Relaxed structures from a DFT study of SiCl2I adsorbed on Si-terminated tetragonal WSi2(112)

They can include metastable forms and reference structures, such as a clean host or a free molecule. Learned potentials proposed many of the starting structures, and made any amorphous part.

A slab (Cl2ISi61W24), relaxed in rev-vdW-DF2 with the first 48 atoms held:
88
Lattice="12.8777 0 0 -3.2607 9.6582 0 0 0 25" pbc="T T F"
Si 3.079 3.092 6
Si 9.518 3.092 6
Si -0.154 6.311 6
Si 6.285 6.311 6
Si 3.051 9.531 6
Si 9.49 9.531 6
Si 5.51 2.3 6.67
Si 11.949 2.3 6.67
Si 2.276 5.519 6.67
Si 8.715 5.519 6.67
Si -0.957 8.739 6.67
Si 5.482 8.739 6.67
W 1.479 1.485 7.322
W 7.918 1.485 7.322
W 4.685 4.705 7.322
W 11.124 4.705 7.322
W 1.451 7.924 7.322
W 7.89 7.924 7.322
Si 3.887 0.671 7.973
Si 10.326 0.671 7.973
Si 0.654 3.89 7.973
Si 7.093 3.89 7.973
Si 3.86 7.109 7.973
Si 10.299 7.109 7.973
Si 3.085 3.098 8.643
Si 9.524 3.098 8.643
Si -0.148 6.317 8.643
Si 6.29 6.317 8.643
Si 3.057 9.537 8.643
Si 9.496 9.537 8.643
W 5.493 2.283 9.294
W 11.932 2.283 9.294
W 2.26 5.503 9.294
W 8.699 5.503 9.294
W -0.973 8.722 9.294
W 5.465 8.722 9.294
Si 1.462 1.468 9.946
Si 7.901 1.468 9.946
Si 4.668 4.688 9.946
Si 11.107 4.688 9.946
Si 1.435 7.907 9.946
Si 7.874 7.907 9.946
Si 3.893 0.676 10.616
Si 10.332 0.676 10.616
Si 0.66 3.896 10.616
Si 7.099 3.896 10.616
Si 3.866 7.115 10.616
Si 10.304 7.115 10.616
W 3.078 3.089 11.272
W 9.512 3.095 11.27
W -0.159 6.309 11.273
W 6.285 6.311 11.278
W 3.049 9.528 11.273
W 9.497 9.525 11.264
Si 5.504 2.298 11.875
Si 11.951 2.299 11.874
Si 2.266 5.517 11.877
Si 8.708 5.518 11.878
Si -0.966 8.739 11.879
Si 5.479 8.739 11.866
Si 1.463 1.452 12.767
Si 7.91 1.45 12.771
Si 4.672 4.671 12.757
Si 11.106 4.67 12.754
Si 1.435 7.892 12.762
Si 7.875 7.905 12.77
W 3.92 0.702 13.181
W 10.357 0.697 13.152
W 0.681 3.92 13.185
W 7.123 3.924 13.185
W 3.882 7.137 13.17
W 10.322 7.138 13.181
Si 3.084 3.043 13.889
Si 9.521 3.029 13.896
Si -0.151 6.263 13.89
Si 6.271 6.274 13.892
Si 3.071 9.472 13.892
Si 9.489 9.487 13.887
Si 5.734 2.194 14.369
Si 12.092 2.226 14.364
Si 2.502 5.424 14.368
Si 8.917 5.422 14.376
Si -0.749 8.642 14.379
Si 5.688 8.635 14.439
Si 5.705 8.765 16.778
Cl 7.667 8.646 17.439
I 8.042 1.307 17.456
Cl 4.642 7.27 17.733

A slab (Cl2ISi61W24), relaxed in rev-vdW-DF2 with the first 48 atoms held:
88
Lattice="12.8777 0 0 -3.2607 9.6582 0 0 0 25" pbc="T T F"
Si 3.079 3.092 6
Si 9.518 3.092 6
Si -0.154 6.311 6
Si 6.285 6.311 6
Si 3.051 9.531 6
Si 9.49 9.531 6
Si 5.51 2.3 6.67
Si 11.949 2.3 6.67
Si 2.276 5.519 6.67
Si 8.715 5.519 6.67
Si -0.957 8.739 6.67
Si 5.482 8.739 6.67
W 1.479 1.485 7.322
W 7.918 1.485 7.322
W 4.685 4.705 7.322
W 11.124 4.705 7.322
W 1.451 7.924 7.322
W 7.89 7.924 7.322
Si 3.887 0.671 7.973
Si 10.326 0.671 7.973
Si 0.654 3.89 7.973
Si 7.093 3.89 7.973
Si 3.86 7.109 7.973
Si 10.299 7.109 7.973
Si 3.085 3.098 8.643
Si 9.524 3.098 8.643
Si -0.148 6.317 8.643
Si 6.29 6.317 8.643
Si 3.057 9.537 8.643
Si 9.496 9.537 8.643
W 5.493 2.283 9.294
W 11.932 2.283 9.294
W 2.26 5.503 9.294
W 8.699 5.503 9.294
W -0.973 8.722 9.294
W 5.465 8.722 9.294
Si 1.462 1.468 9.946
Si 7.901 1.468 9.946
Si 4.668 4.688 9.946
Si 11.107 4.688 9.946
Si 1.435 7.907 9.946
Si 7.874 7.907 9.946
Si 3.893 0.676 10.616
Si 10.332 0.676 10.616
Si 0.66 3.896 10.616
Si 7.099 3.896 10.616
Si 3.866 7.115 10.616
Si 10.304 7.115 10.616
W 3.077 3.091 11.276
W 9.524 3.086 11.264
W -0.155 6.309 11.272
W 6.279 6.314 11.268
W 3.052 9.529 11.277
W 9.487 9.528 11.272
Si 5.506 2.3 11.867
Si 11.94 2.299 11.88
Si 2.272 5.517 11.877
Si 8.717 5.519 11.874
Si -0.967 8.737 11.876
Si 5.474 8.737 11.877
Si 1.461 1.454 12.765
Si 7.902 1.467 12.772
Si 4.677 4.671 12.77
Si 11.108 4.671 12.764
Si 1.438 7.892 12.759
Si 7.874 7.891 12.757
W 3.909 0.698 13.169
W 10.35 0.699 13.177
W 0.685 3.92 13.18
W 7.123 3.917 13.151
W 3.89 7.143 13.188
W 10.326 7.139 13.185
Si 3.096 3.035 13.895
Si 9.512 3.045 13.893
Si -0.149 6.265 13.888
Si 6.291 6.252 13.891
Si 3.039 9.499 13.89
Si 9.494 9.488 13.889
Si -0.743 2.217 14.382
Si 5.707 2.205 14.44
Si 2.48 5.426 14.374
Si 8.864 5.441 14.363
Si 5.677 8.65 14.374
Si -0.74 8.65 14.369
Si 5.765 2.309 16.778
Cl 5.1 4.166 17.418
I 8.13 2.03 17.469
Cl 4.631 0.87 17.737

A slab (Cl2ISi61W24), relaxed in rev-vdW-DF2 with the first 48 atoms held:
88
Lattice="12.8777 0 0 -3.2607 9.6582 0 0 0 25" pbc="T T F"
Si 3.079 3.092 6
Si 9.518 3.092 6
Si -0.154 6.311 6
Si 6.285 6.311 6
Si 3.051 9.531 6
Si 9.49 9.531 6
Si 5.51 2.3 6.67
Si 11.949 2.3 6.67
Si 2.276 5.519 6.67
Si 8.715 5.519 6.67
Si -0.957 8.739 6.67
Si 5.482 8.739 6.67
W 1.479 1.485 7.322
W 7.918 1.485 7.322
W 4.685 4.705 7.322
W 11.124 4.705 7.322
W 1.451 7.924 7.322
W 7.89 7.924 7.322
Si 3.887 0.671 7.973
Si 10.326 0.671 7.973
Si 0.654 3.89 7.973
Si 7.093 3.89 7.973
Si 3.86 7.109 7.973
Si 10.299 7.109 7.973
Si 3.085 3.098 8.643
Si 9.524 3.098 8.643
Si -0.148 6.317 8.643
Si 6.29 6.317 8.643
Si 3.057 9.537 8.643
Si 9.496 9.537 8.643
W 5.493 2.283 9.294
W 11.932 2.283 9.294
W 2.26 5.503 9.294
W 8.699 5.503 9.294
W -0.973 8.722 9.294
W 5.465 8.722 9.294
Si 1.462 1.468 9.946
Si 7.901 1.468 9.946
Si 4.668 4.688 9.946
Si 11.107 4.688 9.946
Si 1.435 7.907 9.946
Si 7.874 7.907 9.946
Si 3.893 0.676 10.616
Si 10.332 0.676 10.616
Si 0.66 3.896 10.616
Si 7.099 3.896 10.616
Si 3.866 7.115 10.616
Si 10.304 7.115 10.616
W 3.078 3.089 11.272
W 9.512 3.095 11.27
W -0.158 6.309 11.273
W 6.285 6.311 11.277
W 3.049 9.528 11.273
W 9.497 9.525 11.264
Si 5.504 2.298 11.875
Si 11.951 2.299 11.874
Si 2.266 5.517 11.876
Si 8.708 5.518 11.878
Si -0.966 8.739 11.879
Si 5.479 8.739 11.867
Si 1.463 1.452 12.767
Si 7.91 1.45 12.771
Si 4.672 4.671 12.757
Si 11.106 4.67 12.754
Si 1.436 7.892 12.761
Si 7.876 7.905 12.769
W 3.92 0.702 13.181
W 10.357 0.697 13.152
W 0.681 3.92 13.184
W 7.123 3.924 13.185
W 3.882 7.137 13.17
W 10.322 7.138 13.18
Si 3.084 3.043 13.89
Si 9.521 3.028 13.896
Si -0.151 6.263 13.89
Si 6.271 6.274 13.891
Si 3.072 9.472 13.892
Si 9.489 9.486 13.887
Si 5.733 2.195 14.369
Si 12.093 2.226 14.364
Si 2.501 5.424 14.368
Si 8.916 5.423 14.376
Si -0.749 8.642 14.378
Si 5.689 8.634 14.44
Si 5.714 8.766 16.778
Cl 7.681 8.669 17.431
I 8.034 1.301 17.457
Cl 4.673 7.262 17.743

A slab (Cl2ISi61W24), relaxed in rev-vdW-DF2 with the first 48 atoms held:
88
Lattice="12.8777 0 0 -3.2607 9.6582 0 0 0 25" pbc="T T F"
Si 3.079 3.092 6
Si 9.518 3.092 6
Si -0.154 6.311 6
Si 6.285 6.311 6
Si 3.051 9.531 6
Si 9.49 9.531 6
Si 5.51 2.3 6.67
Si 11.949 2.3 6.67
Si 2.276 5.519 6.67
Si 8.715 5.519 6.67
Si -0.957 8.739 6.67
Si 5.482 8.739 6.67
W 1.479 1.485 7.322
W 7.918 1.485 7.322
W 4.685 4.705 7.322
W 11.124 4.705 7.322
W 1.451 7.924 7.322
W 7.89 7.924 7.322
Si 3.887 0.671 7.973
Si 10.326 0.671 7.973
Si 0.654 3.89 7.973
Si 7.093 3.89 7.973
Si 3.86 7.109 7.973
Si 10.299 7.109 7.973
Si 3.085 3.098 8.643
Si 9.524 3.098 8.643
Si -0.148 6.317 8.643
Si 6.29 6.317 8.643
Si 3.057 9.537 8.643
Si 9.496 9.537 8.643
W 5.493 2.283 9.294
W 11.932 2.283 9.294
W 2.26 5.503 9.294
W 8.699 5.503 9.294
W -0.973 8.722 9.294
W 5.465 8.722 9.294
Si 1.462 1.468 9.946
Si 7.901 1.468 9.946
Si 4.668 4.688 9.946
Si 11.107 4.688 9.946
Si 1.435 7.907 9.946
Si 7.874 7.907 9.946
Si 3.893 0.676 10.616
Si 10.332 0.676 10.616
Si 0.66 3.896 10.616
Si 7.099 3.896 10.616
Si 3.866 7.115 10.616
Si 10.304 7.115 10.616
W 3.075 3.089 11.273
W 9.519 3.091 11.277
W -0.148 6.305 11.264
W 6.282 6.308 11.273
W 3.051 9.528 11.272
W 9.485 9.534 11.27
Si 5.499 2.297 11.877
Si 11.941 2.298 11.878
Si 2.267 5.52 11.879
Si 8.712 5.519 11.867
Si -0.955 8.738 11.874
Si 5.477 8.737 11.875
Si 1.462 1.451 12.754
Si 7.905 1.451 12.757
Si 4.669 4.672 12.761
Si 11.109 4.686 12.769
Si 1.436 7.891 12.766
Si 7.882 7.889 12.771
W 3.915 0.701 13.185
W 10.357 0.704 13.185
W 0.678 3.918 13.18
W 7.116 3.918 13.17
W 3.893 7.141 13.181
W 10.329 7.136 13.152
Si 3.083 3.043 13.89
Si 9.504 3.053 13.891
Si -0.155 6.267 13.887
Si 6.305 6.252 13.891
Si 3.057 9.481 13.89
Si 9.494 9.467 13.896
Si -0.726 2.202 14.376
Si 5.737 2.203 14.368
Si 2.485 5.422 14.379
Si 8.927 5.411 14.439
Si 5.708 8.631 14.369
Si -0.81 8.663 14.363
Si 8.952 5.534 16.778
Cl 10.921 5.472 17.43
I 7.97 7.707 17.465
Cl 7.941 4.005 17.735
